Relaxed structures from a DFT study of Zn on Ga's site at the As core of the 90° Shockley partial in GaAs (F-43m)

They can include metastable forms and reference structures, such as a clean host or a free molecule. Learned potentials proposed many of the starting structures, and made any amorphous part.

The defect in the dipole's cell (As288Ga287Zn, charge -1), relaxed in r2SCAN:
576
Lattice="19.6274 -19.6999 0.0151 21.968 19.6999 -0.0305 0 0 16.0337" pbc="T T T"
Ga 22.722 -15.994 0.009
As 15.678 -13.53 0.01
As 22.625 -13.538 0.007
Ga 18.001 -12.709 0.011
As 10.98 -10.247 0.022
As 17.968 -10.249 0.008
Ga 20.29 -9.435 0.006
As 20.321 -6.976 0.008
Ga 22.64 -6.156 0.002
Ga 29.528 -6.222 0.002
Ga 8.595 -6.111 0.017
Ga 15.705 -6.138 0
As 29.557 -3.752 0.001
As 8.502 -3.656 0.016
As 22.768 -3.695 0
Ga 3.807 -2.863 0.014
Ga 18.195 -2.869 0
As 18.538 -0.425 -0.001
Ga 1.102 0.417 0.021
As 35.443 2.827 0.004
As 21.145 2.869 -0.005
Ga 16.643 3.75 -0.002
Ga 23.475 3.707 -0.007
Ga 37.754 3.712 -0.012
As 30.601 6.111 0.032
As 16.711 6.184 0.004
As 23.583 6.163 -0.003
Ga 19.003 6.99 -0.003
Ga 25.912 6.979 0.002
Ga 32.938 6.963 0
As 12.134 9.402 -0.013
As 19.022 9.436 0.001
As 25.947 9.44 -0.002
Ga 14.426 10.204 0.027
Ga 21.318 10.264 -0.007
Ga 28.272 10.265 0.01
As 21.279 12.72 -0.011
As 28.246 12.729 -0.006
Ga 16.688 13.46 -0.007
Ga 23.581 13.545 -0.013
As 23.471 16 -0.022
Ga 18.842 16.797 -0.021
As 3.444 -0.413 0.077
Ga 7.908 0.401 0.057
Ga 30.585 3.625 0.087
As 14.411 12.642 0.071
Ga 31.864 -3.027 0.207
Ga 13.89 0.617 0.268
As 32.427 -0.632 0.724
Ga 11.645 0.61 1.301
As 34.721 -0.619 1.741
Ga 12.178 -6.046 1.943
As 12.242 -3.565 1.851
As 28.791 -0.477 1.946
Ga 24.333 0.423 1.929
As 10.971 2.931 1.893
Ga 8.707 7.015 1.942
As 16.98 -16.815 2.012
Ga 19.286 -15.984 2.015
As 19.17 -13.532 2.012
As 26.047 -13.504 1.987
Ga 14.47 -12.742 2.016
Ga 21.478 -12.713 2.009
As 14.465 -10.259 2.009
As 21.442 -10.259 2.007
As 28.307 -10.256 1.985
Ga 30.62 -9.509 1.999
Ga 9.816 -9.384 2.03
Ga 16.802 -9.432 2.015
Ga 23.746 -9.433 2.004
As 30.604 -7.083 2.011
As 16.839 -6.964 2.02
As 23.772 -6.981 2.004
As 9.828 -6.892 2.016
Ga 19.177 -6.153 2.013
Ga 26.083 -6.181 1.991
As 5.023 -3.667 2.026
As 19.309 -3.693 2.016
As 26.169 -3.721 1.995
Ga 35.1 -3.041 2.006
Ga 21.649 -2.861 2
Ga 28.476 -2.941 2.003
Ga 14.688 -2.808 1.978
As 21.977 -0.411 1.984
Ga 17.505 0.41 2.03
Ga 39.267 0.431 1.971
As 4.238 2.874 1.998
As 17.719 2.867 2.002
As 24.639 2.873 1.987
Ga 34.151 3.575 2.009
Ga 20.022 3.697 2.002
Ga 27.011 3.673 1.998
Ga 6.493 3.756 1.959
Ga 13.215 3.817 1.968
As 27.088 6.143 2.001
As 34.1 6.077 1.995
As 13.273 6.232 2.002
As 20.129 6.152 2.001
Ga 29.435 6.949 2.042
Ga 15.575 6.982 2.01
Ga 22.436 6.987 2.002
As 15.583 9.416 2.025
As 22.472 9.445 2
As 29.462 9.436 2.015
Ga 17.87 10.238 2.008
Ga 24.785 10.274 2
As 17.836 12.686 2.008
As 24.761 12.735 1.994
Ga 20.116 13.522 1.997
Ga 27.078 13.573 2.001
As 20.002 15.976 1.983
Ga 22.28 16.817 1.98
As 21.954 19.274 1.985
Ga 32.889 -6.31 2.113
Ga 7.344 -2.788 2.063
As 15.214 -0.4 2.059
Ga 4.646 0.426 2.064
As 31.706 2.772 2.138
As 32.85 -3.875 2.236
As 7.03 -0.336 2.202
Ga 31.034 0.392 2.454
As 11.757 -0.359 3.632
Ga 11.194 -2.747 3.912
As 38.071 -0.43 3.914
Ga 27.649 0.401 3.902
Ga 35.686 0.412 3.879
Ga 9.86 3.803 3.923
As 9.847 6.233 3.94
As 20.439 -16.822 4.018
Ga 22.732 -15.993 4.021
As 15.675 -13.542 4.015
As 22.62 -13.543 4.014
Ga 18 -12.717 4.014
Ga 24.913 -12.719 4.007
As 10.98 -10.258 4.026
As 17.972 -10.259 4.013
As 24.868 -10.274 4.007
Ga 27.167 -9.477 3.997
Ga 13.304 -9.384 4.005
Ga 20.293 -9.441 4.011
As 20.33 -6.984 4.01
As 27.159 -7.044 4.005
As 13.322 -6.896 3.983
Ga 29.471 -6.34 4.011
Ga 22.646 -6.157 4.007
Ga 15.68 -6.108 4.02
Ga 8.673 -5.996 4.027
As 29.457 -3.921 4.001
As 36.233 -3.771 4.031
As 22.764 -3.7 4.002
As 15.78 -3.642 4.029
As 8.7 -3.489 4.031
Ga 3.782 -2.875 4.018
Ga 25.082 -2.881 3.998
Ga 18.165 -2.849 4.017
As 3.441 -0.42 4.017
As 25.349 -0.425 3.972
Ga 1.124 0.422 3.995
Ga 14.057 0.394 4.046
Ga 20.878 0.419 4.022
As 28.149 2.829 4.025
As 14.288 2.865 3.955
As 21.157 2.871 4.003
As 35.413 2.857 3.996
As 7.574 2.999 3.989
Ga 16.583 3.681 4.001
Ga 23.489 3.703 3.995
Ga 37.751 3.7 3.978
As 16.684 6.135 4.011
As 23.597 6.165 4
Ga 32.939 6.948 4.008
Ga 12.139 7.015 4.002
Ga 18.982 6.959 4.005
Ga 25.925 6.992 4.001
As 12.13 9.44 4.009
As 19.013 9.411 4.006
As 25.969 9.462 4.001
Ga 14.438 10.191 4.037
Ga 21.308 10.25 4.005
Ga 28.3 10.306 4.01
As 21.275 12.706 4
As 28.306 12.79 3.999
Ga 16.687 13.477 4.018
Ga 23.573 13.534 3.996
As 23.454 15.988 3.987
Ga 18.846 16.816 3.98
As 18.527 -0.406 4.075
Ga 30.569 3.612 4.133
As 30.595 6.1 4.073
As 14.423 12.62 4.078
Ga 31.667 -3.052 4.243
Ga 8.07 0.61 4.288
As 31.153 -0.643 4.772
Ga 10.309 0.601 5.326
As 28.85 -0.626 5.763
As 34.772 -0.483 5.928
Ga 39.246 0.419 5.928
As 10.941 2.923 5.905
As 16.957 -16.824 6.016
Ga 19.27 -15.996 6.02
As 19.161 -13.54 6.022
As 26.046 -13.502 6.025
Ga 14.507 -12.7 6.019
Ga 21.471 -12.722 6.02
As 21.433 -10.267 6.018
As 28.31 -10.258 6.004
As 14.484 -10.232 6.006
Ga 30.614 -9.484 6.03
Ga 9.817 -9.388 6.03
Ga 16.816 -9.423 6.015
Ga 23.738 -9.444 6.012
As 30.601 -7.055 6.035
As 16.853 -6.964 6.008
As 23.758 -6.994 6.014
As 9.827 -6.897 6.029
Ga 19.188 -6.153 6.011
Ga 26.068 -6.21 6.019
Ga 12.175 -6.048 6.008
As 26.13 -3.76 6.012
As 4.998 -3.697 6.015
As 19.32 -3.698 6.008
As 12.229 -3.562 6.005
Ga 28.432 -3.036 5.995
Ga 35.072 -2.95 6.019
Ga 21.658 -2.867 6.01
Ga 7.305 -2.808 6.014
As 21.992 -0.419 6.017
Ga 24.311 0.435 5.998
As 4.234 2.878 6.013
As 17.698 2.863 6.012
As 24.623 2.883 6.008
Ga 13.234 3.709 5.968
Ga 20.015 3.686 6.004
Ga 26.977 3.702 6.001
Ga 34.231 3.69 6.038
Ga 6.5 3.759 6.018
As 20.124 6.145 6.009
As 13.259 6.155 5.988
As 27.077 6.164 6.013
As 34.153 6.154 6.011
Ga 8.712 7.005 5.963
Ga 15.555 6.955 6.016
Ga 22.434 6.976 6.004
Ga 29.42 6.977 6.049
As 15.576 9.396 6.037
As 22.469 9.434 6.007
As 29.456 9.454 6.022
Ga 17.868 10.217 6.01
Ga 24.782 10.259 6.005
As 17.844 12.664 6.007
As 24.751 12.718 6
Ga 20.117 13.527 6
Ga 27.065 13.55 5.997
As 20.003 15.986 5.989
Ga 22.284 16.826 5.989
As 21.972 19.286 5.965
Ga 32.897 -6.299 6.094
Ga 14.643 -2.78 6.056
As 6.749 -0.399 6.094
Ga 4.468 0.416 6.055
Ga 17.329 0.418 6.071
As 32.862 -3.862 6.176
As 14.934 -0.331 6.197
As 31.906 2.823 6.153
Ga 32.545 0.437 6.466
As 10.199 -0.385 7.637
Ga 10.815 -2.771 7.913
As 25.511 -0.424 7.938
Ga 27.903 0.421 7.898
Ga 35.924 0.388 7.884
Ga 9.874 3.774 7.925
As 20.43 -16.825 8.027
Ga 22.722 -15.995 8.027
As 15.678 -13.53 8.027
As 22.624 -13.538 8.024
Ga 18.001 -12.709 8.028
Ga 24.908 -12.675 8.018
As 10.98 -10.248 8.038
As 17.968 -10.25 8.024
As 24.882 -10.234 8.018
Ga 13.314 -9.412 8.014
Ga 20.29 -9.435 8.022
Ga 27.19 -9.431 8.013
As 20.32 -6.976 8.02
As 27.207 -6.986 8.025
As 13.354 -6.94 7.99
Ga 22.639 -6.156 8.019
Ga 8.595 -6.111 8.034
Ga 15.705 -6.138 8.017
As 29.555 -3.752 8.04
As 36.225 -3.798 8.005
As 8.502 -3.656 8.033
As 15.834 -3.683 8.011
As 22.768 -3.695 8.017
Ga 3.807 -2.863 8.031
Ga 18.195 -2.869 8.017
Ga 25.093 -2.872 8.018
As 18.538 -0.425 8.017
As 38.222 -0.437 7.965
Ga 1.102 0.416 8.038
Ga 20.86 0.419 8.001
As 35.442 2.827 8.021
As 7.63 2.88 7.999
As 21.145 2.869 8.013
As 28.185 2.862 7.981
As 14.361 2.999 8.007
Ga 16.643 3.75 8.016
Ga 23.475 3.707 8.011
Ga 37.753 3.711 8.005
As 30.601 6.11 8.047
As 9.841 6.206 7.963
As 16.711 6.184 8.023
As 23.583 6.163 8.014
Ga 12.141 6.976 7.988
Ga 19.003 6.99 8.015
Ga 25.912 6.979 8.019
Ga 32.938 6.963 8.017
As 12.135 9.4 8
As 19.022 9.436 8.02
As 25.947 9.44 8.015
Ga 14.427 10.203 8.039
Ga 21.318 10.264 8.011
Ga 28.272 10.265 8.027
As 21.279 12.72 8.008
As 28.246 12.729 8.011
Ga 16.688 13.458 8.003
Ga 23.581 13.545 8.005
As 23.471 16 7.995
Ga 18.843 16.797 7.996
Ga 29.527 -6.221 8.053
As 3.444 -0.413 8.094
Ga 7.908 0.401 8.074
Ga 30.586 3.623 8.103
As 14.411 12.641 8.082
Ga 31.863 -3.029 8.241
Ga 13.89 0.618 8.286
As 32.425 -0.632 8.746
Ga 11.645 0.611 9.319
As 34.72 -0.622 9.759
As 12.242 -3.565 9.868
As 10.97 2.931 9.911
As 16.979 -16.816 10.028
Ga 19.284 -15.985 10.032
As 19.169 -13.533 10.029
As 26.048 -13.504 10.005
Ga 14.471 -12.741 10.033
Ga 21.476 -12.715 10.026
As 14.466 -10.259 10.026
As 21.438 -10.261 10.023
As 28.31 -10.25 10.012
Ga 30.622 -9.481 10.004
Ga 9.817 -9.384 10.046
Ga 16.802 -9.432 10.031
Ga 23.742 -9.433 10.026
As 30.595 -7.077 10.037
As 16.84 -6.964 10.035
As 23.763 -6.982 10.016
As 9.829 -6.892 10.033
Ga 19.179 -6.154 10.028
Ga 26.077 -6.194 10.044
Ga 12.179 -6.046 9.96
As 5.023 -3.667 10.043
As 19.31 -3.693 10.033
As 26.176 -3.727 10.015
Ga 35.093 -3.046 10.025
Ga 21.65 -2.863 10.019
Ga 14.688 -2.808 9.995
As 28.792 -0.47 9.962
As 21.978 -0.412 10.001
Ga 17.505 0.41 10.048
Ga 24.335 0.423 9.95
Ga 39.267 0.43 9.989
As 4.238 2.873 10.016
As 17.719 2.868 10.021
As 24.64 2.873 10.004
Ga 34.151 3.576 10.026
Ga 20.022 3.697 10.02
Ga 27.011 3.673 10.014
Ga 6.493 3.757 9.976
Ga 13.213 3.822 9.985
As 27.089 6.143 10.017
As 34.1 6.078 10.012
As 13.269 6.239 10.019
As 20.129 6.153 10.02
Ga 8.705 7.024 9.962
Ga 15.572 6.986 10.026
Ga 22.435 6.987 10.019
As 15.577 9.42 10.043
As 22.471 9.446 10.018
As 29.463 9.436 10.031
Ga 17.864 10.239 10.024
Ga 24.785 10.274 10.018
As 17.828 12.687 10.024
As 24.76 12.734 10.012
Ga 20.11 13.522 10.013
Ga 27.077 13.573 10.018
As 20.001 15.976 10.001
Ga 22.279 16.816 9.997
As 21.953 19.273 10.002
Ga 32.865 -6.323 10.119
Ga 28.485 -2.934 10.06
Ga 7.344 -2.788 10.08
As 15.214 -0.399 10.077
Ga 4.646 0.426 10.082
Ga 29.436 6.949 10.058
As 7.03 -0.336 10.219
As 31.708 2.776 10.154
As 32.848 -3.884 10.262
Ga 31.032 0.399 10.477
As 11.757 -0.359 11.649
Ga 11.194 -2.746 11.929
As 38.07 -0.431 11.931
Ga 27.652 0.406 11.92
Ga 35.684 0.412 11.896
Ga 9.859 3.808 11.94
As 20.436 -16.825 12.035
Ga 22.729 -15.996 12.038
As 15.675 -13.542 12.032
As 22.616 -13.548 12.031
Ga 17.999 -12.718 12.031
Ga 24.907 -12.722 12.024
As 10.981 -10.257 12.043
As 17.971 -10.259 12.03
As 24.863 -10.283 12.024
Ga 13.305 -9.384 12.022
Ga 20.292 -9.442 12.028
Ga 27.148 -9.447 12.013
As 20.327 -6.985 12.027
As 27.175 -7.038 12.022
As 13.324 -6.895 12
Zn 29.47 -6.357 12.027
Ga 22.644 -6.16 12.023
Ga 15.682 -6.108 12.037
Ga 8.673 -5.996 12.044
As 29.457 -3.954 12.012
As 36.231 -3.771 12.048
As 22.766 -3.702 12.019
As 15.781 -3.642 12.046
As 8.7 -3.489 12.047
Ga 3.781 -2.875 12.035
Ga 18.166 -2.85 12.034
Ga 25.087 -2.886 12.014
As 3.441 -0.421 12.034
As 25.353 -0.427 11.989
Ga 1.123 0.42 12.012
Ga 20.879 0.418 12.039
As 28.15 2.833 12.042
As 14.286 2.869 11.972
As 21.158 2.871 12.02
As 35.412 2.857 12.013
As 7.575 3 12.005
Ga 16.581 3.684 12.018
Ga 23.49 3.702 12.012
Ga 37.75 3.699 11.995
As 16.68 6.138 12.028
As 9.846 6.237 11.957
As 23.597 6.165 12.017
Ga 32.94 6.949 12.025
Ga 12.135 7.031 12.019
Ga 18.979 6.961 12.022
Ga 25.926 6.991 12.018
As 19.009 9.413 12.023
As 12.118 9.453 12.025
As 25.969 9.461 12.017
Ga 21.305 10.25 12.021
Ga 28.3 10.306 12.027
As 21.27 12.706 12.016
As 28.306 12.79 12.016
Ga 16.672 13.475 12.035
Ga 23.569 13.533 12.013
As 23.453 15.988 12.004
Ga 18.842 16.815 11.997
As 18.528 -0.407 12.091
Ga 14.056 0.397 12.063
As 30.596 6.102 12.09
Ga 14.426 10.2 12.054
As 14.408 12.627 12.095
Ga 30.57 3.614 12.15
Ga 31.635 -3.052 12.258
Ga 8.07 0.611 12.305
As 31.153 -0.634 12.794
Ga 10.309 0.602 13.343
As 28.852 -0.618 13.782
As 34.771 -0.481 13.945
Ga 39.245 0.418 13.944
As 10.941 2.924 13.921
As 16.956 -16.825 14.033
Ga 19.269 -15.997 14.037
As 19.159 -13.542 14.039
As 26.046 -13.502 14.041
Ga 14.508 -12.698 14.036
Ga 21.469 -12.723 14.036
As 21.43 -10.269 14.035
As 28.313 -10.25 14.009
As 14.484 -10.231 14.023
Ga 9.817 -9.388 14.047
Ga 16.817 -9.422 14.032
Ga 23.733 -9.443 14.023
As 16.854 -6.963 14.027
As 23.749 -6.995 14.035
As 30.595 -7.044 14.04
As 9.828 -6.897 14.045
Ga 19.189 -6.154 14.03
Ga 26.063 -6.223 14
Ga 12.175 -6.048 14.024
As 26.136 -3.767 14.026
As 4.998 -3.697 14.031
As 19.321 -3.698 14.025
As 12.23 -3.562 14.022
Ga 28.439 -3.034 13.971
Ga 35.064 -2.951 14.033
Ga 21.66 -2.869 14.024
Ga 7.305 -2.807 14.03
As 21.994 -0.42 14.034
Ga 24.314 0.434 14.013
As 4.234 2.878 14.03
As 17.698 2.864 14.027
As 24.624 2.882 14.025
Ga 13.232 3.716 13.985
Ga 20.015 3.686 14.02
Ga 26.979 3.701 14.019
Ga 6.5 3.76 14.035
As 20.123 6.146 14.025
As 13.255 6.163 14.005
As 27.078 6.164 14.031
As 34.154 6.157 14.028
Ga 8.71 7.016 13.978
Ga 15.552 6.96 14.033
Ga 22.434 6.976 14.021
As 22.468 9.434 14.023
As 29.456 9.455 14.039
Ga 17.862 10.219 14.028
Ga 24.782 10.259 14.021
As 17.836 12.666 14.025
As 24.75 12.718 14.015
Ga 20.111 13.527 14.018
Ga 27.065 13.55 14.014
As 20.002 15.986 14.005
Ga 22.283 16.825 14.006
As 21.971 19.285 13.982
Ga 30.616 -9.453 14.057
Ga 32.874 -6.31 14.122
Ga 14.644 -2.78 14.072
As 6.749 -0.399 14.111
Ga 4.468 0.416 14.072
Ga 17.329 0.418 14.087
Ga 34.233 3.694 14.055
Ga 29.42 6.977 14.066
As 15.57 9.401 14.053
As 32.858 -3.866 14.181
As 14.934 -0.331 14.213
As 31.908 2.831 14.172
Ga 32.544 0.446 14.48
As 10.199 -0.385 15.653
Ga 10.815 -2.771 15.929
Ga 27.907 0.419 15.909
Ga 35.925 0.389 15.898
Ga 9.874 3.775 15.941
As 20.43 -16.825 16.043
Ga 24.908 -12.675 16.031
As 24.882 -10.234 16.03
Ga 13.314 -9.412 16.031
Ga 27.19 -9.431 16.013
As 27.207 -6.985 16.023
As 13.354 -6.94 16.007
As 36.223 -3.797 16.019
As 15.834 -3.683 16.028
Ga 25.093 -2.871 16.018
As 25.513 -0.424 15.955
As 38.222 -0.437 15.982
Ga 20.86 0.419 16.016
As 7.63 2.88 16.015
As 28.186 2.861 16.002
As 14.361 2.999 16.022
As 9.841 6.206 15.975
Ga 12.141 6.978 16.011
